Relaxed structures: In0.5Ga0.5P/In0.0625Al0.3125Ga0.625As on GaAs(001)

Each layer is strained to the substrate's lattice, and an alloy is one quasirandom cell.

A superlattice of the two layers (Al8As24Ga27In13P24), relaxed in r2SCAN:
96
Lattice="7.9917 0 0 0 7.9917 0 0 0 34.1403" pbc="T T T"
Ga 4.013 4.013 0.602
Ga 7.966 4.018 0.611
Ga 4.022 7.968 0.631
In 7.97 7.976 0.669
P 1.998 3.999 1.877
P 2.121 0.003 2.01
P 5.984 4.077 1.961
P 5.873 7.897 2.095
Ga 5.948 5.946 3.441
In 2.046 2.044 3.48
In 5.954 2.032 3.481
In 2.034 5.954 3.476
P 7.871 5.987 4.811
P 0.004 1.992 4.945
P 4.111 5.881 4.939
P 4.001 2.111 5.073
Ga 4.039 4.038 6.423
In 7.955 4.032 6.411
In 7.946 7.944 6.415
In 4.033 7.954 6.417
P 2.106 4.105 7.779
P 5.888 4 7.896
P 1.995 7.878 7.897
P 5.988 0.004 8.015
Ga 2.039 5.952 9.243
In 2.034 2.033 9.252
Ga 5.952 2.038 9.271
Ga 5.96 5.961 9.256
P 0.002 5.88 10.5
P 7.883 2.117 10.614
P 4.001 5.986 10.625
P 4.102 1.999 10.738
Ga 4.027 4.03 12.004
Ga 7.951 4.04 11.976
Ga 4.038 7.95 12
In 7.957 7.957 11.952
P 1.986 4.004 13.241
P 2.089 7.99 13.313
P 5.995 4.112 13.369
P 5.911 7.874 13.441
In 2.011 2.02 14.805
In 5.984 2.014 14.809
In 2.005 5.977 14.819
Ga 5.977 5.974 14.85
P 0 1.997 16.341
P 4.081 5.984 16.279
P 7.897 5.992 16.264
P 3.998 2.004 16.354
Ga 4.011 4.011 17.604
Ga 7.973 4.009 17.616
Ga 4.014 7.978 17.624
Al 7.975 7.976 17.607
As 2.012 4.017 19.003
As 5.976 3.998 19.038
As 1.994 7.971 19.023
As 5.998 7.989 19.059
Al 2.017 2.012 20.413
Al 2.017 5.981 20.449
Ga 5.974 2.012 20.457
Ga 5.974 5.98 20.463
As 0.013 2.094 21.807
As 0.006 5.9 21.822
As 3.983 1.995 21.897
As 3.99 5.998 21.911
In 0.004 0.005 23.333
Al 3.999 0.003 23.341
Ga 3.995 3.994 23.333
Al 7.991 3.993 23.325
As 2.094 0.001 24.85
As 5.904 0.002 24.848
As 1.995 3.996 24.76
As 5.995 3.995 24.759
Ga 2.014 2.019 26.218
Ga 5.979 2.019 26.219
Ga 2.014 5.975 26.219
Ga 5.979 5.975 26.219
As 0.001 2 27.62
As 3.996 2.013 27.645
As 0.002 5.993 27.625
As 3.995 5.98 27.65
Al 0.006 0.004 29.045
Ga 0.003 3.993 29.046
Ga 3.996 0.004 29.053
Ga 3.994 3.993 29.058
As 1.995 0.011 30.482
As 5.999 0.004 30.466
As 2.008 3.986 30.471
As 5.986 3.992 30.456
Al 2.014 2.008 31.914
Ga 5.979 2.008 31.887
Al 2.013 5.985 31.871
Ga 5.979 5.985 31.871
As 0 5.919 33.241
As 4.015 1.989 33.349
As 7.976 2.077 33.281
As 3.997 5.998 33.308
